Relaxed structures: Fm-3m LiBr(100) on Pnma CaTiO3(010)

2 cells of LiBr(100) on 1 of CaTiO3(010), with [010] along [001]; the film is strained by +0.1% and −1.5% in the plane and +0.7% along its normal. The learned potential PET-MAD placed the film on the substrate, for up to three pairs of terminations. DFT then relaxed up to 6 Å on each side of the interface, with the rest of the substrate held and the rest of the film rigid, and the same atoms of each slab alone.

The interface (14 Br, 10 Ca, 14 Li, 30 O and 10 Ti atoms), relaxed in r2SCAN+rVV10:
78
Lattice="5.3625 0 0 0 5.4441 0 0 0 50.4" pbc="T T F"
O 3.849 1.16 7.044
O 4.197 3.883 7.041
Ti 5.262 0.09 7.399
Ti 2.783 2.813 7.399
O 1.206 1.425 7.565
O 1.479 4.148 7.567
Ca 2.592 0.178 9.068
Ca 0.092 2.899 9.069
O 3.115 2.633 9.205
O 4.931 5.353 9.205
O 1.131 1.59 10.781
O 1.552 4.312 10.782
Ti 2.668 2.653 11.12
Ti 0.013 5.375 11.122
O 3.813 1.172 11.424
O 4.233 3.894 11.424
O 0.408 0.099 12.991
Ca 5.319 2.497 12.991
O 2.273 2.821 12.991
Ca 2.725 5.219 12.991
O 3.803 1.143 14.592
O 4.24 3.865 14.592
Ti 0 0 14.896
Ti 2.681 2.722 14.896
O 1.122 1.579 15.2
O 1.559 4.302 15.2
Ca 2.637 0.225 16.801
O 3.089 2.623 16.801
Ca 0.044 2.947 16.801
O 4.954 5.345 16.801
O 1.122 1.579 18.402
O 1.559 4.302 18.402
Ti 0 0 18.706
Ti 2.681 2.722 18.706
O 3.803 1.143 19.01
O 4.24 3.865 19.01
O 0.394 0.095 20.601
Ca 5.33 2.502 20.571
O 2.287 2.817 20.601
Ca 2.713 5.224 20.57
O 3.798 1.124 22.244
O 4.245 3.846 22.244
Ti 0.007 0.043 22.545
Ti 2.674 2.765 22.545
O 1.111 1.585 22.757
O 1.569 4.307 22.757
Ca 2.748 0.225 24.184
Ca 5.294 2.947 24.184
O 2.978 2.611 24.436
O 5.064 5.333 24.436
Li 2.798 2.718 26.385
Li 5.244 5.441 26.385
Br 0.063 2.644 26.972
Br 2.615 5.366 26.972
Br 2.688 2.657 29.705
Br 5.349 5.379 29.705
Li 0.006 2.66 29.805
Li 2.669 5.382 29.805
Li 2.679 2.655 32.456
Br 5.36 2.655 32.456
Br 2.679 5.378 32.456
Li 5.36 5.378 32.456
Br 2.679 2.655 35.196
Li 5.36 2.655 35.196
Li 2.679 5.378 35.196
Br 5.36 5.378 35.196
Li 2.679 2.655 37.936
Br 5.36 2.655 37.936
Br 2.679 5.378 37.936
Li 5.36 5.378 37.936
Br 2.684 2.653 40.631
Br 0.002 5.375 40.631
Li 0.01 2.662 40.717
Li 2.692 5.384 40.717
Li 2.677 2.659 43.197
Li 5.358 5.381 43.197
Br 5.358 2.654 43.437
Br 2.677 5.376 43.437

The strained slab of Fm-3m LiBr(100) alone (14 Br and 14 Li atoms), relaxed in r2SCAN+rVV10:
28
Lattice="5.3625 0 0 0 5.4441 0 0 0 30.24" pbc="T T F"
Br 5.357 2.652 6.88
Br 2.676 5.374 6.88
Li 2.674 2.654 7.12
Li 5.356 5.376 7.12
Li 5.356 2.655 9.6
Li 2.675 5.377 9.6
Br 2.676 2.653 9.687
Br 5.357 5.375 9.687
Li 2.675 2.654 12.38
Br 5.356 2.654 12.38
Br 2.675 5.376 12.38
Li 5.356 5.376 12.38
Br 2.675 2.654 15.12
Li 5.356 2.654 15.12
Li 2.675 5.376 15.12
Br 5.356 5.376 15.12
Li 2.675 2.654 17.86
Br 5.356 2.654 17.86
Br 2.675 5.376 17.86
Li 5.356 5.376 17.86
Li 0.006 2.661 20.64
Br 2.679 2.652 20.554
Li 2.687 5.383 20.64
Br 5.36 5.374 20.554
Li 2.672 2.657 23.121
Li 5.353 5.379 23.121
Br 5.354 2.653 23.36
Br 2.672 5.375 23.36

The interface (14 Br, 10 Ca, 14 Li, 30 O and 10 Ti atoms), relaxed in r2SCAN+rVV10:
78
Lattice="5.3625 0 0 0 5.4441 0 0 0 50.4" pbc="T T F"
O 3.027 2.587 7.119
O 5.021 5.307 7.119
Ca 2.774 0.259 7.329
Ca 5.277 2.984 7.33
O 1.096 1.595 8.736
O 1.587 4.319 8.735
Ti 0.003 0.055 8.971
Ti 2.682 2.776 8.97
O 3.775 1.091 9.284
O 4.27 3.814 9.283
O 0.396 0.098 10.93
O 2.286 2.821 10.931
Ca 5.337 2.506 10.956
Ca 2.708 5.226 10.957
O 3.803 1.143 12.514
O 4.24 3.865 12.514
Ti 0 0 12.818
Ti 2.681 2.722 12.818
O 1.122 1.579 13.122
O 1.559 4.302 13.122
Ca 2.637 0.225 14.723
O 3.089 2.623 14.723
Ca 0.044 2.947 14.723
O 4.954 5.345 14.723
O 1.122 1.579 16.323
O 1.559 4.302 16.323
Ti 0 0 16.628
Ti 2.681 2.722 16.628
O 3.803 1.143 16.932
O 4.24 3.865 16.932
O 0.408 0.099 18.533
Ca 5.319 2.497 18.533
O 2.273 2.821 18.533
Ca 2.725 5.219 18.533
O 3.813 1.154 20.112
O 4.238 3.877 20.112
Ti 2.668 2.701 20.422
Ti 5.355 5.42 20.416
O 1.129 1.58 20.741
O 1.56 4.301 20.741
O 3.101 2.61 22.327
O 4.946 5.335 22.327
Ca 2.601 0.236 22.389
Ca 0.078 2.957 22.387
O 1.11 1.504 23.952
O 1.572 4.223 23.95
Ti 5.28 0.114 24.175
Ti 2.764 2.836 24.175
O 3.708 1.013 24.456
O 4.339 3.735 24.451
Li 2.879 0.25 26.109
Li 5.186 2.961 26.083
Br 0.159 0.097 26.827
Br 2.535 2.823 26.828
Br 2.704 0.11 29.595
Br 5.352 2.831 29.598
Li 0.017 0.113 29.718
Li 2.676 2.836 29.718
Br 0.005 0.111 32.353
Li 2.687 0.111 32.353
Li 0.005 2.833 32.353
Br 2.687 2.833 32.353
Li 0.005 0.111 35.093
Br 2.687 0.111 35.093
Br 0.005 2.833 35.093
Li 2.687 2.833 35.093
Br 0.005 0.111 37.833
Li 2.687 0.111 37.833
Li 0.005 2.833 37.833
Br 2.687 2.833 37.833
Br 2.691 0.109 40.527
Br 0.01 2.831 40.527
Li 0.018 0.118 40.613
Li 2.699 2.84 40.613
Li 2.684 0.114 43.094
Li 0.003 2.836 43.094
Br 0.003 0.11 43.333
Br 2.685 2.832 43.333
